Relaxed structures from a DFT study of a free-standing (112) film of 8 cation layers cut from tetragonal (P42/nmc) Hf0.5Zr0.5O2; indexed on a 3.6 × 3.6 × 5.2 Å cell, Hf and Zr in alternate planes, with 1 × (3 O replaced by 2 N) on each face per 37 Å² cell

They can include metastable forms, forms that only their symmetry keeps from distorting, and reference structures, such as a clean host or a free molecule. Many lattices were held, and may come from another functional. Learned potentials proposed many of the starting structures, and made any amorphous part.

A film (8 Hf, 4 N, 26 O and 8 Zr atoms), relaxed in r2SCAN+rVV10:
46
Lattice="5.0625 0 0 0 7.2434 0 0 0 27.2" pbc="T T F"
O 4.051 5.821 7.015
O 1.604 5.838 7.224
N 3.684 2.178 7.283
Zr 2.901 0.258 7.514
Hf 2.904 4.112 7.5
O 1.303 3.682 8.663
Zr 0.263 5.746 8.724
O 1.424 0.656 8.956
Hf 4.882 2.234 9.135
O 4 0.146 9.157
N 3.89 4.228 9.215
O 1.096 5.704 10.61
O 3.541 2.093 10.663
Hf 2.396 0.4 10.916
Zr 2.5 4.037 10.854
O 1.047 2.411 10.982
O 3.465 5.967 11.284
O 1.101 0.281 12.497
O 3.731 3.852 12.512
Hf 4.964 5.858 12.605
Zr 5.025 2.252 12.749
O 3.652 0.694 12.822
O 1.214 4.279 12.847
O 1.288 2.155 14.343
Hf 2.521 4.155 14.442
O 3.929 5.679 14.356
Zr 2.59 0.547 14.582
O 3.828 2.576 14.686
O 1.442 6.085 14.743
O 4.142 0.455 15.86
O 1.462 3.943 16.209
Hf 0.004 2.364 16.326
Zr 0.103 5.996 16.292
O 4.043 4.289 16.548
O 1.423 0.745 16.606
N 3.726 2.146 17.995
O 3.584 6.304 18.016
Zr 2.702 4.155 18.087
O 1.095 5.771 18.251
Hf 2.25 0.665 18.482
O 1.259 2.678 18.586
Zr 4.684 2.279 19.738
Hf 4.676 6.17 19.652
N 3.917 4.249 19.905
O 0.914 0.517 19.99
O 3.512 0.554 20.185

A film (8 Hf, 4 N, 26 O and 8 Zr atoms), relaxed in r2SCAN+rVV10:
46
Lattice="5.0625 0 0 0 7.2434 0 0 0 27.7" pbc="T T F"
O 1.054 1.957 6.998
O 1.511 5.627 7.215
O 3.474 2.167 7.358
Zr 2.254 0.325 7.513
Hf 2.124 3.696 7.56
O 4.089 7.058 8.158
Hf 4.888 1.865 8.763
O 3.504 4.347 8.964
N 0.973 3.612 9.161
N 1.324 0.37 9.301
Zr 0.139 5.676 9.263
O 3.611 1.859 10.334
Zr 2.556 3.796 10.754
O 3.947 6.212 10.919
O 1.383 5.546 11.012
Hf 2.386 0.371 11.164
O 1.437 2.265 11.578
O 4.008 3.858 12.207
Hf 4.943 5.764 12.692
O 1.221 0.085 12.915
O 3.734 0.754 12.897
Zr 0.065 2.319 13.07
O 1.105 4.288 13.472
O 3.636 5.736 14.226
Zr 2.599 0.465 14.631
O 1.202 2.028 14.802
O 3.75 2.691 14.787
Hf 2.411 4.262 15.007
O 1.479 6.167 15.493
O 3.971 0.512 16.124
Hf 4.919 2.407 16.537
O 3.914 4.478 16.686
O 1.414 3.815 16.781
Zr 0.028 6.224 16.946
O 1.084 0.921 17.364
N 3.857 2.409 18.398
Zr 2.671 4.347 18.435
N 3.506 6.406 18.542
O 0.975 5.678 18.737
Hf 2.36 0.912 18.937
O 1.559 2.963 19.539
Hf 4.658 6.325 20.142
Zr 4.788 2.452 20.186
O 0.946 0.61 20.342
O 4.05 4.393 20.491
O 3.588 0.823 20.702
